Relaxed crystal structures

TaGa2Al (I-4m2), relaxed in r2SCAN:
{"group": "I-4m2", "cell": {"a": 3.792, "c": 8.642}, "sites": [["Ta", "2a", 0, 0, 0], ["Ga", "2b", 0, 0, 0.5], ["Ga", "2c", 0, 0.5, 0.25], ["Al", "2d", 0, 0.5, 0.75]]}

Li2TaAl (F-43m), relaxed in r2SCAN:
{"group": "F-43m", "cell": {"a": 6.315}, "sites": [["Ta", "4a", 0, 0, 0], ["Al", "4c", 0.25, 0.25, 0.25], ["Li", "4b", 0.5, 0.5, 0.5], ["Li", "4d", 0.75, 0.75, 0.75]]}

Li2TaAl (P4mm), relaxed in r2SCAN:
{"group": "P4mm", "cell": {"a": 2.842, "c": 8.202}, "sites": [["Ta", "1a", 0, 0, 0], ["Al", "1b", 0.5, 0.5, 0.2392], ["Li", "1a", 0, 0, 0.4699], ["Li", "1b", 0.5, 0.5, 0.7267]]}

LiTaAl2 (P4/mmm), relaxed in r2SCAN:
{"group": "P4/mmm", "cell": {"a": 2.992, "c": 6.837}, "sites": [["Ta", "1a", 0, 0, 0], ["Al", "2h", 0.5, 0.5, 0.2739], ["Li", "1b", 0, 0, 0.5]]}

LiTaAl2 (P4/mmm), relaxed in PBEsol:
{"group": "P4/mmm", "cell": {"a": 2.971, "c": 6.881}, "sites": [["Ta", "1a", 0, 0, 0], ["Al", "2h", 0.5, 0.5, 0.2721], ["Li", "1b", 0, 0, 0.5]]}

MgTaAl2 (P4/mmm), relaxed in r2SCAN:
{"group": "P4/mmm", "cell": {"a": 2.839, "c": 8.71}, "sites": [["Ta", "1a", 0, 0, 0], ["Al", "2h", 0.5, 0.5, 0.2363], ["Mg", "1b", 0, 0, 0.5]]}

TaZnAl2 (P4/mmm), relaxed in r2SCAN:
{"group": "P4/mmm", "cell": {"a": 3.121, "c": 6.42}, "sites": [["Ta", "1a", 0, 0, 0], ["Al", "2h", 0.5, 0.5, 0.2717], ["Zn", "1b", 0, 0, 0.5]]}

TaAl2Ge (I4/mmm), relaxed in r2SCAN:
{"group": "I4/mmm", "cell": {"a": 3.808, "c": 8.674}, "sites": [["Ta", "2a", 0, 0, 0], ["Ge", "2b", 0, 0, 0.5], ["Al", "4d", 0, 0.5, 0.25]]}

TaAl2Si (I4/mmm), relaxed in r2SCAN:
{"group": "I4/mmm", "cell": {"a": 3.749, "c": 8.571}, "sites": [["Ta", "2a", 0, 0, 0], ["Si", "2b", 0, 0, 0.5], ["Al", "4d", 0, 0.5, 0.25]]}

TaGa2Al (P4/mmm), relaxed in r2SCAN:
{"group": "P4/mmm", "cell": {"a": 3.987, "c": 3.942}, "sites": [["Ta", "1a", 0, 0, 0], ["Ga", "2e", 0, 0.5, 0.5], ["Al", "1c", 0.5, 0.5, 0]]}

TaInAl2 (I4/mmm), relaxed in r2SCAN:
{"group": "I4/mmm", "cell": {"a": 3.999, "c": 8.706}, "sites": [["Ta", "2a", 0, 0, 0], ["In", "2b", 0, 0, 0.5], ["Al", "4d", 0, 0.5, 0.25]]}

LiTaAl2 (P4/mmm), relaxed in r2SCAN:
{"group": "P4/mmm", "cell": {"a": 4.008, "c": 3.812}, "sites": [["Ta", "1a", 0, 0, 0], ["Al", "2e", 0, 0.5, 0.5], ["Li", "1c", 0.5, 0.5, 0]]}

ScTaAl2 (P4/mmm), relaxed in r2SCAN:
{"group": "P4/mmm", "cell": {"a": 2.889, "c": 8.499}, "sites": [["Ta", "1a", 0, 0, 0], ["Al", "2h", 0.5, 0.5, 0.2382], ["Sc", "1b", 0, 0, 0.5]]}

Ta2GaAl (P4mm), relaxed in r2SCAN:
{"group": "P4mm", "cell": {"a": 2.855, "c": 8.223}, "sites": [["Ta", "1a", 0, 0, 0], ["Ta", "1b", 0.5, 0.5, 0.2846], ["Al", "1a", 0, 0, 0.522], ["Ga", "1b", 0.5, 0.5, 0.7596]]}

TaIn (P4/nmm), relaxed in r2SCAN:
{"group": "P4/nmm", "origin": 2, "cell": {"a": 2.944, "c": 9.432}, "sites": [["Ta", "2c", 0.25, 0.25, 0.1167], ["In", "2c", 0.25, 0.25, 0.6463]]}
